Relaxed surfaces of MnGe (P63/mmc)

Miller indices refer to the conventional cell with roughly a = 3.6 Å, c = 5.8 Å. A slab's termination, or an adsorbate's site, needn't be the most stable one. Unless it was free, the lattice is the bulk crystal's, which may come from another functional.

A (10-10) slab (6 Ge and 6 Mn atoms, net moment 17.5 μB), relaxed in RPBE:
12
Lattice="3.6154 0 0 0 5.8449 0 0 0 22.6295" pbc="T T F"
Ge 0 4.384 7.258
Mn 1.808 2.975 8.241
Mn 1.808 5.793 8.241
Ge 0 1.461 9.164
Ge 1.808 4.384 10.333
Mn 0 0 11.315
Mn 0 2.922 11.315
Ge 1.808 1.461 12.296
Ge 0 4.384 13.466
Mn 1.808 0.052 14.389
Mn 1.808 2.87 14.389
Ge 0 1.461 15.371

A (10-10) slab with H added as an adsorbate (12 Ge, 1 H and 12 Mn atoms, net moment 34 μB), relaxed in RPBE with the first 14 atoms held:
25
Lattice="3.6154 5.8449 0 -3.6154 5.8449 0 0 0 22.6295" pbc="T T F"
Ge 0 4.384 6.008
Ge 0 10.229 6.008
Mn -1.808 2.975 6.991
Mn 1.808 2.975 6.991
Mn -1.808 5.793 6.991
Mn 1.808 5.793 6.991
Ge 0 1.461 7.914
Ge 0 7.306 7.914
Ge -1.808 4.384 9.083
Ge 1.808 4.384 9.083
Mn 0 0 10.065
Mn 0 2.922 10.065
Mn 0 5.845 10.065
Mn 0 8.767 10.065
Ge -1.808 7.271 11.099
Ge 1.808 7.341 11.099
Ge 0.027 4.384 12.176
Ge -0.027 10.228 12.177
Mn 1.808 5.905 13.143
Mn -1.808 8.707 13.143
Mn -1.808 2.984 13.253
Mn -1.808 5.783 13.253
Ge 0 1.461 14.073
Ge 0 7.306 14.073
H -1.807 4.383 14.32

A (10-10) slab with N added as an adsorbate (12 Ge, 12 Mn and 1 N atoms, net moment 33.3 μB), relaxed in RPBE with the first 14 atoms held:
25
Lattice="3.6154 5.8449 0 -3.6154 5.8449 0 0 0 22.6295" pbc="T T F"
Ge 0 4.384 6.008
Ge 0 10.229 6.008
Mn -1.808 2.975 6.991
Mn 1.808 2.975 6.991
Mn -1.808 5.793 6.991
Mn 1.808 5.793 6.991
Ge 0 1.461 7.914
Ge 0 7.306 7.914
Ge -1.808 4.384 9.083
Ge 1.808 4.384 9.083
Mn 0 0 10.065
Mn 0 2.922 10.065
Mn 0 5.845 10.065
Mn 0 8.767 10.065
Ge -1.808 7.238 11.148
Ge 1.808 7.374 11.148
Ge -0.061 4.384 12.188
Ge 0.061 10.229 12.188
Mn 1.808 2.931 13.074
Mn 1.808 5.836 13.074
Mn -1.808 3.049 13.56
Mn -1.808 5.719 13.56
Ge 0 1.461 13.988
Ge 0 7.306 13.988
N -1.808 4.384 14.671

A (10-10) slab (12 Ge and 12 Mn atoms, net moment 34.8 μB), relaxed in RPBE with the first 14 atoms held:
24
Lattice="3.6154 5.8449 0 -3.6154 5.8449 0 0 0 22.6295" pbc="T T F"
Ge 0 4.384 6.008
Ge 0 10.229 6.008
Mn -1.808 2.975 6.991
Mn 1.808 2.975 6.991
Mn -1.808 5.793 6.991
Mn 1.808 5.793 6.991
Ge 0 1.461 7.914
Ge 0 7.306 7.914
Ge -1.808 4.384 9.083
Ge 1.808 4.384 9.083
Mn 0 0 10.065
Mn 0 2.922 10.065
Mn 0 5.845 10.065
Mn 0 8.767 10.065
Ge -1.808 7.305 11.052
Ge 1.808 7.308 11.052
Ge -0.001 4.384 12.22
Ge 0.001 10.229 12.22
Mn -1.808 5.896 13.147
Mn 1.808 5.894 13.145
Mn -1.808 8.718 13.145
Mn 1.808 8.716 13.147
Ge 0 1.461 14.112
Ge 0 7.306 14.112
